Relaxed structures: CdSiPAs

The amount of Bi in CdSiPAs was varied, by putting it in place of one As atom in cells of 64, 40 and 16 atoms. In each cell the atoms and the lattice relaxed.

CdSiPAs (I212121), relaxed in optB88-vdW (VASP):
{"group": "I2_12_12_1", "cell": {"a": 5.8, "b": 5.896, "c": 10.828}, "sites": [["As", "4a", 0.2137, 0, 0.25], ["Cd", "4c", 0, 0.25, 0.6169], ["P", "4b", 0.25, 0.452, 0], ["Si", "4c", 0, 0.25, 0.1204]]}

Bi substituting for As in CdSiPAs (I212121), 6.25% Bi, relaxed in HSE06 (our DFT code):
64
Lattice="0 -11.7368 -0.017 0 -5.8842 -10.7741 11.5469 -5.8684 -0.0085" pbc="T T T"
P 7.206 -11.48 -10.766
Cd 11.399 -18.94 -9.69
Si 2.934 -16.253 -9.589
Cd 5.796 -19.111 -9.536
Si 8.645 -16.131 -9.488
Cd 5.738 -13.227 -9.511
Si 2.893 -10.269 -9.477
Si 8.657 -10.296 -9.479
Cd 0.012 -7.354 -9.521
As 4.131 -17.657 -8.114
As 9.859 -17.573 -8.086
Bi 1.517 -14.683 -8.095
As 7.412 -14.683 -8.095
As 9.859 -11.793 -8.105
As 4.131 -11.709 -8.077
As 1.668 -8.814 -8.087
As 7.465 -8.814 -8.087
Si 8.657 -19.07 -6.712
Cd 5.738 -16.139 -6.68
Si 8.645 -13.235 -6.703
Cd 0.012 -10.275 -6.653
Cd 5.796 -10.255 -6.655
Si 2.893 -7.36 -6.697
Si 2.934 -13.112 -6.602
Cd 11.399 -10.425 -6.501
P 7.206 -17.886 -5.425
P 4.356 -14.36 -5.369
P 10.104 -14.398 -5.402
P 7.233 -12.029 -5.401
P 4.34 -8.522 -5.385
P 10.088 -8.488 -5.373
P 1.463 -6.202 -5.353
P 1.462 -11.956 -5.33
Cd 8.657 -16.152 -4.148
Si 0.003 -13.184 -4.102
Si 5.812 -13.208 -4.085
Cd 8.663 -10.275 -4.124
Cd 2.91 -10.229 -4.064
Si 0 -7.365 -4.075
Si 5.782 -7.333 -4.098
Cd 2.901 -4.406 -4.134
As 10.319 -17.609 -2.717
As 7.014 -14.685 -2.702
As 4.591 -11.741 -2.708
As 10.337 -11.741 -2.708
As 1.21 -8.8 -2.66
As 7.014 -8.796 -2.715
As 4.565 -5.872 -2.7
As 1.21 -2.945 -2.74
Cd 2.91 -13.252 -1.353
Cd 8.663 -13.206 -1.293
Si 0.003 -10.298 -1.315
Si 5.812 -10.274 -1.332
Cd 2.901 -7.339 -1.266
Cd 8.657 -7.329 -1.269
Si 0 -4.38 -1.324
Si 5.782 -4.411 -1.302
P 1.462 -11.526 -0.087
P 10.088 -14.993 -0.044
P 7.233 -11.453 -0.016
P 4.356 -9.121 -0.048
P 10.104 -9.083 -0.015
P 1.463 -5.543 -0.047
P 4.34 -3.223 -0.015

Bi substituting for As in CdSiPAs (I212121), 6.25% Bi, relaxed in PBEsol (our DFT code):
64
Lattice="0 -11.6445 -0.0163 0 -5.8373 -10.7868 11.4473 -5.8222 -0.0082" pbc="T T T"
P 7.171 -17.219 -10.8
P 7.143 -11.41 -10.777
Cd 11.287 -18.78 -9.726
Cd 5.746 -18.961 -9.561
Si 2.907 -16.125 -9.595
Si 8.567 -16 -9.492
Cd 5.683 -13.121 -9.536
Si 2.868 -10.188 -9.482
Si 8.581 -10.217 -9.484
Cd 0.014 -7.296 -9.547
As 4.121 -17.518 -8.124
As 9.799 -17.429 -8.094
Bi 1.463 -14.567 -8.104
As 7.314 -14.567 -8.104
As 9.799 -11.704 -8.115
As 4.121 -11.616 -8.085
As 1.626 -8.745 -8.096
As 7.375 -8.745 -8.096
Si 8.581 -18.917 -6.725
Cd 5.683 -16.013 -6.672
Si 8.567 -13.134 -6.716
Si 2.868 -7.302 -6.71
Si 2.907 -13.009 -6.614
Cd 0.014 -10.193 -6.645
Cd 5.746 -10.173 -6.648
Cd 11.287 -10.353 -6.483
P 7.143 -17.724 -5.432
P 4.319 -14.265 -5.375
P 10.016 -14.303 -5.408
P 7.171 -11.914 -5.408
P 4.303 -8.472 -5.391
P 10 -8.434 -5.379
P 1.454 -6.136 -5.355
P 1.453 -11.838 -5.333
Cd 8.583 -16.025 -4.166
Cd 2.882 -4.372 -4.154
Si 0.005 -13.077 -4.104
Si 5.764 -13.104 -4.085
Cd 8.592 -10.196 -4.146
Cd 2.888 -10.143 -4.076
Si 0.001 -7.308 -4.074
Si 5.735 -7.275 -4.098
As 10.205 -17.47 -2.719
As 6.982 -14.569 -2.703
As 4.528 -11.648 -2.711
As 10.223 -11.648 -2.711
As 1.225 -8.728 -2.657
As 6.982 -8.728 -2.719
As 4.502 -5.826 -2.703
As 1.225 -2.924 -2.748
Cd 2.888 -13.153 -1.346
Cd 8.592 -13.101 -1.276
Si 0.005 -10.22 -1.318
Si 5.764 -10.192 -1.337
Cd 2.882 -7.28 -1.251
Cd 8.583 -7.272 -1.256
Si 5.735 -4.377 -1.307
Si 0.001 -4.344 -1.331
P 1.453 -11.459 -0.089
P 1.454 -5.516 -0.051
P 10 -14.862 -0.043
P 4.319 -9.031 -0.047
P 10.016 -8.993 -0.014
P 4.303 -3.18 -0.015

Bi substituting for As in CdSiPAs (I212121), 6.25% Bi, relaxed in r2SCAN (our DFT code):
64
Lattice="0 -11.7384 -0.0168 0 -5.8848 -10.7665 11.5465 -5.8692 -0.0084" pbc="T T T"
P 7.205 -11.483 -10.757
Cd 11.393 -18.939 -9.695
Si 2.934 -16.257 -9.582
Cd 5.797 -19.113 -9.534
Si 8.644 -16.132 -9.478
Cd 5.735 -13.229 -9.509
Si 2.893 -10.27 -9.468
Si 8.657 -10.299 -9.47
Cd 0.013 -7.355 -9.519
As 4.135 -17.66 -8.108
As 9.863 -17.574 -8.08
Bi 1.502 -14.685 -8.09
As 7.406 -14.685 -8.09
As 9.863 -11.795 -8.099
As 4.135 -11.71 -8.071
As 1.664 -8.816 -8.081
As 7.462 -8.816 -8.081
Si 8.657 -19.071 -6.709
Cd 5.735 -16.141 -6.67
Si 8.644 -13.238 -6.701
Si 2.893 -7.361 -6.694
Si 2.934 -13.112 -6.597
Cd 0.013 -10.276 -6.644
Cd 5.797 -10.256 -6.645
Cd 11.393 -10.431 -6.484
P 7.205 -17.886 -5.422
P 4.356 -14.363 -5.363
P 10.103 -14.402 -5.398
P 7.234 -12.029 -5.397
P 4.341 -8.524 -5.381
P 10.087 -8.488 -5.368
P 1.462 -11.953 -5.323
P 1.464 -6.203 -5.347
Cd 8.657 -16.155 -4.15
Si 0.003 -13.184 -4.097
Si 5.813 -13.21 -4.08
Cd 8.663 -10.277 -4.126
Cd 2.911 -10.229 -4.062
Si 0.001 -7.367 -4.069
Si 5.783 -7.335 -4.093
Cd 2.903 -4.407 -4.135
As 10.314 -17.612 -2.715
As 7.018 -14.687 -2.699
As 4.589 -11.742 -2.706
As 10.333 -11.742 -2.706
As 1.213 -8.801 -2.656
As 7.018 -8.797 -2.713
As 4.563 -5.873 -2.698
As 1.213 -2.945 -2.74
Cd 2.911 -13.256 -1.351
Cd 8.663 -13.207 -1.286
Si 0.003 -10.301 -1.315
Si 5.813 -10.275 -1.333
Cd 2.903 -7.339 -1.261
Cd 8.657 -7.33 -1.262
Si 0.001 -4.379 -1.327
Si 5.783 -4.412 -1.303
P 1.462 -11.531 -0.089
P 10.087 -14.996 -0.044
P 7.234 -11.455 -0.016
P 4.356 -9.122 -0.049
P 10.103 -9.083 -0.015
P 1.464 -5.543 -0.049
P 4.341 -3.222 -0.015

Bi substituting for As in CdSiPAs (I212121), 10% Bi, relaxed in HSE06 (our DFT code):
40
Lattice="8.6681 2.9548 5.4029 -8.6686 -2.9292 5.39 2.8887 -8.8118 5.3757" pbc="T T T"
Cd 0.027 -1.478 1.233
As 1.685 -2.914 2.699
Cd 0.007 -4.376 4.1
Si -2.868 -1.492 4.062
Si 2.901 -1.429 4.071
Cd 5.764 1.516 4.136
P 1.437 -6.181 5.338
P -7.202 -2.705 5.302
P 4.361 -2.608 5.338
P -1.435 -2.652 5.396
P 1.47 -0.302 5.451
Cd 2.752 -4.255 6.471
Si 0.044 -7.339 6.707
Cd -2.848 -4.383 6.726
Si -0.013 -1.465 6.712
Si 5.783 -1.445 6.687
As 1.253 -8.847 8.064
As -1.183 -5.886 8.106
Bi 4.403 -5.859 8.081
As -4.537 -2.905 8.082
As 1.188 -2.931 8.092
As 7.013 -2.887 8.099
As 4.561 0.009 8.078
Cd -2.885 -7.348 9.497
Si -0.001 -4.4 9.502
Cd 2.919 -1.507 9.47
Si 5.828 -4.298 9.583
Cd 2.748 -7.461 9.699
P -1.418 -9.117 10.72
P 1.418 -5.548 10.846
P 7.251 -5.538 10.829
P -1.45 -3.194 10.77
P 4.355 -3.146 10.861
Si -2.85 -10.349 11.957
Cd -0.055 -7.345 12.066
Cd 5.784 -7.306 12.051
Si 2.897 -4.366 12.108
As 1.659 -8.786 13.454
As 4.11 -5.851 13.478
Si 2.893 -7.336 14.848

Bi substituting for As in CdSiPAs (I212121), 10% Bi, relaxed in PBEsol (our DFT code):
40
Lattice="8.592 2.9308 5.4092 -8.5929 -2.9068 5.3976 2.8632 -8.7427 5.3836" pbc="T T T"
Cd 0.03 -1.468 1.218
As 1.646 -2.888 2.703
Cd 0.01 -4.339 4.121
Si -2.842 -1.483 4.062
Si 2.878 -1.412 4.069
Cd 5.716 1.506 4.157
P 1.421 -6.12 5.341
P -7.134 -2.706 5.305
P 4.327 -2.603 5.339
P -1.422 -2.651 5.404
P 1.463 -0.284 5.464
Cd 2.716 -4.213 6.448
Si 0.046 -7.285 6.723
Cd -2.821 -4.346 6.726
Si -0.014 -1.453 6.727
Si 5.733 -1.434 6.701
As 1.272 -8.782 8.076
As -1.198 -5.843 8.116
Bi 4.323 -5.812 8.091
As -4.471 -2.874 8.093
As 1.201 -2.913 8.102
As 6.978 -2.865 8.111
As 4.492 0.006 8.089
Cd -2.86 -7.292 9.522
Si -0.003 -4.368 9.511
Cd 2.897 -1.505 9.494
Si 5.777 -4.266 9.591
Cd 2.713 -7.41 9.741
P -1.406 -9.026 10.732
P 7.188 -5.516 10.844
P -1.439 -3.15 10.784
P 1.401 -5.522 10.867
P 4.321 -3.103 10.88
Si -2.827 -10.265 11.976
Cd -0.059 -7.289 12.068
Cd 5.735 -7.248 12.055
Si 2.872 -4.332 12.13
As 1.616 -8.717 13.472
As 4.099 -5.807 13.497
Si 2.869 -7.283 14.863

Bi substituting for As in CdSiPAs (I212121), 10% Bi, relaxed in r2SCAN (our DFT code):
40
Lattice="8.6676 2.9553 5.3995 -8.6684 -2.9299 5.3871 2.8884 -8.8135 5.3727" pbc="T T T"
Cd 0.028 -1.478 1.226
As 1.681 -2.913 2.699
Cd 0.007 -4.377 4.101
Si -2.867 -1.493 4.056
Si 2.902 -1.427 4.066
Cd 5.764 1.517 4.139
P 1.436 -6.183 5.333
P -7.2 -2.709 5.296
P 4.362 -2.608 5.332
P -1.434 -2.655 5.392
P 1.471 -0.302 5.45
Cd 2.747 -4.253 6.453
Si 0.045 -7.342 6.706
Cd -2.846 -4.383 6.72
Si -0.013 -1.466 6.711
Si 5.784 -1.444 6.685
As 1.258 -8.849 8.06
As -1.184 -5.887 8.101
Bi 4.388 -5.86 8.076
As -4.533 -2.904 8.077
As 1.192 -2.933 8.087
As 7.016 -2.888 8.094
As 4.557 0.008 8.073
Cd -2.885 -7.349 9.495
Si -0.001 -4.401 9.495
Cd 2.921 -1.51 9.467
Si 5.828 -4.297 9.578
Cd 2.743 -7.465 9.707
P -1.418 -9.119 10.711
P 1.416 -5.549 10.844
P 7.25 -5.541 10.825
P -1.45 -3.192 10.764
P 4.356 -3.144 10.858
Si -2.849 -10.352 11.949
Cd 5.783 -7.307 12.042
Cd -0.057 -7.348 12.054
Si 2.896 -4.365 12.105
As 1.654 -8.789 13.445
As 4.112 -5.852 13.471
Si 2.892 -7.339 14.836

Bi substituting for As in CdSiPAs (I212121), 25% Bi, relaxed in HSE06 (our DFT code):
16
Lattice="-2.9018 -3.0074 -5.4586 -2.9035 -2.9418 5.4243 -5.8117 5.9555 0.036" pbc="T T T"
Si -5.788 -1.479 -4.12
As -4.568 -2.988 -2.737
As -7.003 0.003 -2.718
Si -5.763 -4.409 -1.265
Cd -8.705 -1.493 -1.34
Si -5.772 1.487 -1.324
Cd -3.025 -1.64 -1.102
P -7.258 -3.231 -0.013
P -10.125 0.267 -0.03
P -4.329 0.344 0.008
P -7.198 2.639 0.031
Cd -5.924 -1.335 1.142
Si -8.646 1.407 1.255
Cd -5.799 4.486 1.309
Bi -4.273 -2.981 2.701
As -7.466 0.018 2.726

Bi substituting for As in CdSiPAs (I212121), 25% Bi, relaxed in PBEsol (our DFT code):
16
Lattice="-2.8752 -2.9833 -5.4626 -2.8763 -2.9216 5.4298 -5.759 5.9122 0.0339" pbc="T T T"
Si -5.731 -1.464 -4.116
As -4.502 -2.97 -2.739
As -6.963 0.01 -2.72
Si -5.711 -4.387 -1.274
Cd -8.616 -1.482 -1.328
Si -5.716 1.483 -1.331
Cd -3.012 -1.642 -1.069
P -7.188 -3.193 -0.017
P -10.026 0.244 -0.035
P -4.285 0.332 0.006
P -7.126 2.641 0.039
Cd -5.876 -1.314 1.113
Si -8.567 1.399 1.262
Cd -5.742 4.458 1.293
Bi -4.281 -2.966 2.704
As -7.368 0.023 2.728

Bi substituting for As in CdSiPAs (I212121), 25% Bi, relaxed in r2SCAN (our DFT code):
16
Lattice="-2.9018 -3.0084 -5.4565 -2.9033 -2.9434 5.4224 -5.8115 5.9581 0.0357" pbc="T T T"
Si -5.786 -1.478 -4.116
As -4.564 -2.989 -2.737
As -7.005 0.005 -2.717
Si -5.761 -4.412 -1.266
Cd -8.702 -1.493 -1.337
Si -5.769 1.49 -1.326
Cd -3.031 -1.645 -1.088
P -7.258 -3.231 -0.015
P -10.123 0.265 -0.032
P -4.329 0.346 0.009
P -7.197 2.641 0.032
Cd -5.927 -1.333 1.13
Si -8.644 1.405 1.255
Cd -5.798 4.487 1.303
Bi -4.286 -2.985 2.7
As -7.459 0.019 2.725

Bi substituting for As in CdSiPAs (I212121), 25% Bi, relaxed in optB88-vdW (VASP):
16
Lattice="-2.9185 -3.039 -5.5159 -2.9193 -2.9723 5.4805 -5.846 6.0195 0.0362" pbc="T T T"
Si -5.818 -1.49 -4.163
As -4.582 -3.024 -2.765
As -7.058 0.008 -2.745
Si -5.799 -4.465 -1.278
Cd -8.75 -1.51 -1.346
Si -5.802 1.508 -1.336
Cd -3.047 -1.672 -1.093
P -7.295 -3.261 -0.013
P -10.179 0.265 -0.036
P -4.346 0.351 0.002
P -7.234 2.67 0.04
Cd -5.959 -1.336 1.131
Si -8.698 1.423 1.266
Cd -5.829 4.539 1.314
Bi -4.34 -3.015 2.727
As -7.492 0.023 2.753

Bi substituting for As in CdSiPAs (I212121), 25% Bi, relaxed in r2SCAN+SOC (our DFT code):
16
Lattice="-2.9004 -3.008 -5.4626 -2.9023 -2.9383 5.4261 -5.8089 5.9525 0.0385" pbc="T T T"
Si -5.783 -1.479 -4.119
As -4.56 -2.989 -2.741
As -7.001 0.004 -2.719
Si -5.759 -4.408 -1.267
Cd -8.698 -1.491 -1.338
Si -5.766 1.488 -1.327
Cd -3.032 -1.643 -1.091
P -7.254 -3.227 -0.015
P -10.119 0.263 -0.031
P -4.327 0.343 0.011
P -7.194 2.64 0.031
Cd -5.926 -1.332 1.132
Si -8.639 1.403 1.255
Cd -5.796 4.482 1.306
Bi -4.286 -2.981 2.702
As -7.454 0.021 2.729
